Relaxed surfaces of AgLiNa2Te4Ba4F4 (P-4m2)

Miller indices refer to the conventional cell with roughly a = 4.6 Å, c = 19.8 Å. A slab's termination, or an adsorbate's site, needn't be the most stable one. Unless it was free, the lattice is the bulk crystal's, which may come from another functional.

A (104) slab (4 Ag, 16 Ba, 16 F, 4 Li, 8 Na and 16 Te atoms), relaxed in r2SCAN+rVV10 with the first 32 atoms held:
64
Lattice="4.5822 0 0 0 26.819 0 0 0 27.799" pbc="T T F"
F 0 0.281 11.245
Na 0 7.146 11.395
Ag 0 20.556 11.395
F 0 14.012 11.546
Te 0 4.103 11.685
Te 0 17.76 11.916
Ba 0 24.548 11.995
Ba 2.291 1.275 12.176
Ba 0 11.452 12.288
Ba 2.291 14.997 12.469
Te 2.291 21.786 12.547
Te 2.291 8.624 12.779
F 2.291 25.544 12.927
Na 2.291 5.58 13.068
Li 2.291 18.99 13.068
F 2.291 12.435 13.209
F 0 23.968 14.59
Na 0 4.015 14.741
Ag 0 17.424 14.741
F 0 10.88 14.891
Te 0 0.971 15.03
Te 0 14.628 15.262
Ba 0 21.417 15.34
Ba 2.291 24.962 15.521
Ba 0 8.32 15.633
Ba 2.291 11.866 15.814
Te 2.291 18.654 15.892
Te 2.291 5.492 16.124
F 2.291 22.413 16.272
Na 2.291 2.449 16.413
Li 2.291 15.858 16.413
F 2.291 9.304 16.554
Na 0 10.268 7.824
F 0 3.284 8.014
F 0 16.962 8.31
Te 0 7.244 8.367
Te 0 20.781 8.554
Ag 0 23.502 8.598
Ba 0 0.872 8.772
Ba 2.291 4.506 8.816
Ba 0 14.534 9.063
Ba 2.291 18.133 9.137
Te 2.291 24.98 9.073
Te 2.291 11.829 9.205
F 2.291 1.866 9.506
Na 2.291 8.731 9.629
Li 2.291 21.994 9.613
F 2.291 15.528 9.806
F 0 20.865 17.989
Ag 0 14.363 18.11
Na 0 0.862 18.182
F 0 7.747 18.3
Te 0 24.581 18.601
Ba 0 18.259 18.682
Ba 2.291 21.867 18.746
Te 0 11.491 18.76
Ba 0 5.096 18.991
Ba 2.291 8.736 19.023
Te 2.291 15.607 19.223
Te 2.291 2.355 19.441
Li 2.291 12.923 19.505
F 2.291 19.455 19.516
F 2.291 6.32 19.787
Na 2.291 26.143 19.981

A (114) slab (4 Ag, 16 Ba, 16 F, 4 Li, 8 Na and 16 Te atoms), relaxed in r2SCAN+rVV10:
64
Lattice="6.4803 0 0 0 23.4794 0 0 0 25.3466" pbc="T T F"
Te 4.862 10.913 8.188
Ba 1.615 3.99 8.284
Te 4.829 22.265 8.339
Na 3.345 8.393 8.361
Na 6.373 8.39 8.361
Ba 1.622 16.251 8.41
Te 4.855 5.679 8.577
F 3.037 2.056 8.748
F 0.218 14.258 8.748
F 0.176 2.077 8.756
F 3.035 14.271 8.763
Te 4.876 17.606 8.868
Li 3.465 20.009 8.879
Ag 6.189 20.048 9.144
Ba 1.625 12.131 9.192
Ba 1.59 23.443 9.32
Ba 4.867 14.305 10.544
Ba 4.845 2.206 10.573
Te 1.618 8.857 10.83
Te 1.697 20.274 11.006
Na 3.264 6.352 11.191
Na 6.447 6.353 11.191
F 0.024 12.373 11.321
F 3.224 12.369 11.32
Ag 3.391 17.969 11.267
F 0.03 0.33 11.433
F 3.195 0.336 11.435
Li 6.472 18.058 11.379
Te 1.614 3.837 11.683
Ba 4.86 10.344 11.798
Te 1.625 15.808 11.771
Ba 4.861 21.827 11.964
Ba 1.621 12.612 13.383
Ba 1.62 0.615 13.549
Te 4.865 18.631 13.576
Te 4.854 7.123 13.664
F 3.271 10.629 13.913
F 6.435 10.623 13.912
Li 3.232 16.381 13.968
F 3.264 22.066 14.026
F 6.464 22.07 14.027
Ag 0.151 16.47 14.079
Na 0.024 4.608 14.156
Na 3.207 4.607 14.156
Te 4.937 14.165 14.341
Te 4.858 2.103 14.516
Ba 1.605 8.753 14.774
Ba 1.627 20.134 14.803
Ba 4.83 10.996 16.027
Ag 2.948 14.392 16.202
Ba 4.865 22.308 16.155
Li 0.225 14.43 16.467
Te 1.636 16.833 16.478
F 3.416 8.883 16.591
F 6.277 8.903 16.599
F 3.458 20.181 16.599
F 6.275 20.168 16.584
Te 1.614 5.281 16.769
Ba 4.862 18.188 16.937
Na 0.105 2.566 16.985
Na 3.133 2.57 16.986
Te 1.589 12.174 17.008
Ba 4.855 6.969 17.063
Te 1.622 0.047 17.159

A (103) slab (3 Ag, 12 Ba, 12 F, 3 Li, 6 Na and 12 Te atoms), relaxed in r2SCAN+rVV10 with the first 20 atoms held:
48
Lattice="4.5822 0 0 0 23.9224 0 0 0 27.1119" pbc="T T F"
F 2.291 18.544 11.563
Te 0 10.694 11.65
Te 2.291 14.769 11.712
F 0 6.931 11.807
Na 0 0.112 12.618
Ba 2.291 8.036 12.583
Li 2.291 12.073 12.618
Ba 0 4.5 12.9
Te 0 21.062 13.331
F 0 17.216 13.43
F 2.291 5.603 13.674
Te 2.291 1.768 13.781
Ba 2.291 18.33 14.212
Ag 0 10.757 14.494
Ba 0 14.794 14.529
Na 2.291 22.718 14.494
F 2.291 15.91 15.313
Te 0 8.061 15.4
Te 2.291 12.136 15.462
F 0 4.298 15.557
Te 0 13.32 7.906
F 0 9.369 8.162
Na 0 2.696 8.642
Ba 2.291 10.661 8.78
Li 2.291 14.248 8.902
Ba 0 7.091 9.27
Te 0 23.704 9.61
Te 2.291 4.441 9.811
F 0 19.72 9.824
F 2.291 8.189 9.877
Ba 2.291 21.068 10.454
Na 2.291 1.428 10.659
Ag 0 13.356 10.677
Ba 0 17.455 10.89
Ba 2.291 5.39 16.243
Li 2.291 9.49 16.47
Na 0 21.421 16.454
Ba 0 1.778 16.661
F 0 14.671 17.224
F 2.291 3.112 17.282
Te 0 18.417 17.299
Te 2.291 23.061 17.501
Ba 2.291 15.787 17.843
Ag 0 8.747 18.075
Ba 0 12.238 18.356
Na 2.291 20.161 18.476
F 2.291 13.533 18.98
Te 2.291 9.588 19.265

A (102) slab (3 Ag, 12 Ba, 12 F, 3 Li, 6 Na and 12 Te atoms), relaxed in r2SCAN+rVV10 with the first 16 atoms held:
48
Lattice="4.5822 0 0 0 21.617 0 0 0 27.5068" pbc="T T F"
Ba 0 0.097 12.05
Ba 0 11.293 12.232
F 2.291 1.332 12.629
Na 0 6.923 12.716
Ag 0 17.732 12.716
F 2.291 12.514 12.803
Te 2.291 19.258 13.43
Te 2.291 8.756 13.574
Te 0 4.119 13.933
Te 0 15.234 14.077
F 0 0.348 14.698
Na 2.291 5.952 14.791
Li 2.291 16.76 14.791
F 0 11.555 14.884
Ba 2.291 1.582 15.275
Ba 2.291 12.779 15.457
Ba 0 2.165 8.22
Na 0 8.784 8.335
Ba 0 13.285 8.405
F 2.291 3.088 8.569
F 2.291 14.212 8.811
Te 2.291 10.662 9.137
Ag 0 19.674 9.097
Te 2.291 21.211 9.103
Te 0 6.046 9.744
Te 0 17.08 9.903
Na 2.291 7.866 10.527
Li 2.291 18.57 10.547
F 0 2.333 10.671
F 0 13.506 10.861
Ba 2.291 3.678 11.199
Ba 2.291 14.845 11.407
Ba 0 19.639 16.102
Ba 0 9.189 16.308
F 2.291 21.002 16.646
F 2.291 10.539 16.819
Ag 0 15.886 16.866
Na 0 5.002 16.983
Te 2.291 17.399 17.6
Te 2.291 6.824 17.762
Te 0 2.203 18.374
Te 0 13.379 18.409
Li 2.291 14.935 18.664
F 0 20.254 18.7
F 0 9.841 18.918
Ba 2.291 21.187 19.097
Na 2.291 4.081 19.171
Ba 2.291 10.767 19.262
